Relaxed point defects in MnV2P2O8 (P21/c)

Each is one defect in a periodic cell, named by the atoms that it adds and removes. Nearby atoms may have rearranged, and its site needn't be the most stable one. Unless it was free, the lattice is the bulk crystal's, which may come from another functional.

One Mn vacancy (Mn7O64P16V16, net moment 3 μB), relaxed in r2SCAN+U:
103
Lattice="0 -9.7195 0 -0.097 0 -10.4467 11.9772 -9.7195 -10.2298" pbc="T T T"
V 10.398 -17.118 -18.394
V 10.386 -12.186 -18.373
O 9.239 -15.561 -17.323
O 9.235 -10.667 -17.257
O 11.64 -15.699 -17.181
O 11.666 -10.782 -17.149
O 10.508 -18.266 -16.573
O 10.508 -13.44 -16.594
P 10.398 -14.96 -16.512
P 10.411 -10.067 -16.477
O 7.363 -13.697 -15.974
O 7.393 -8.839 -15.953
Mn 5.908 -7.293 -15.553
Mn 11.925 -12.17 -15.479
O 10.44 -15.447 -15.052
O 10.466 -10.557 -15.012
P 7.424 -14.195 -14.519
P 7.451 -9.362 -14.506
O 7.323 -15.717 -14.437
O 7.319 -10.881 -14.444
O 6.184 -13.473 -13.831
O 6.216 -8.634 -13.815
O 8.61 -13.598 -13.747
O 8.654 -8.812 -13.717
V 4.364 -9.663 -13.246
V 4.368 -4.803 -13.233
V 10.406 -14.482 -13.12
V 10.451 -9.731 -13.054
V 7.486 -12.078 -12.651
V 7.488 -7.223 -12.659
O 3.215 -11.223 -12.196
O 3.229 -6.354 -12.193
O 5.639 -11.057 -12.074
O 11.679 -11.065 -12.08
O 5.654 -6.2 -12.072
O 9.236 -15.938 -12.049
O 11.671 -15.887 -11.988
O 9.297 -11.164 -12.041
O 10.437 -18.119 -11.558
O 4.518 -13.306 -11.46
O 4.528 -8.448 -11.47
O 10.603 -13.279 -11.379
P 4.402 -11.787 -11.388
P 4.408 -6.928 -11.392
P 10.42 -16.635 -11.333
P 10.505 -11.745 -11.234
O 1.353 -8.124 -10.875
O 1.37 -3.23 -10.824
O 7.422 -13.019 -10.735
O 7.432 -8.164 -10.736
Mn 5.94 -9.72 -10.338
Mn 5.94 -4.86 -10.338
O 10.51 -16.209 -9.852
O 4.448 -11.275 -9.94
O 4.458 -6.42 -9.942
O 10.527 -11.315 -9.802
P 1.376 -7.694 -9.442
P 7.473 -12.511 -9.284
P 7.478 -7.652 -9.289
O 1.277 -6.16 -9.297
P 1.461 -2.804 -9.343
O 7.352 -10.991 -9.207
O 7.362 -6.133 -9.217
O 1.443 -1.32 -9.119
O 0.209 -3.552 -8.688
O 6.226 -13.239 -8.604
O 0.201 -8.374 -8.597
O 6.242 -8.382 -8.603
O 2.584 -8.275 -8.636
O 2.644 -3.501 -8.627
O 8.652 -13.085 -8.484
O 8.665 -8.216 -8.481
V 4.393 -12.216 -8.017
V 4.394 -7.361 -8.026
V 1.43 -9.708 -7.622
V 1.474 -4.957 -7.557
V 7.512 -14.636 -7.444
V 7.516 -9.776 -7.43
O 3.226 -10.627 -6.959
O 5.664 -10.805 -6.861
O 3.27 -5.841 -6.93
O 5.696 -5.966 -6.846
P 4.429 -10.077 -6.171
O 4.561 -8.558 -6.232
P 4.457 -5.244 -6.157
O 4.558 -3.722 -6.239
O 1.414 -8.882 -5.664
O 1.44 -3.992 -5.625
Mn -0.045 -7.269 -5.198
Mn 5.973 -12.146 -5.123
O 4.487 -10.6 -4.724
O 4.518 -5.742 -4.702
P 1.469 -9.372 -4.199
P 1.482 -4.479 -4.165
O 1.372 -5.999 -4.083
O 1.372 -1.173 -4.104
O 0.214 -8.657 -3.528
O 0.24 -3.74 -3.496
O 2.645 -8.772 -3.42
O 2.641 -3.878 -3.353
V 1.494 -7.253 -2.304
V 1.482 -2.321 -2.283
Mn 0 -4.86 0
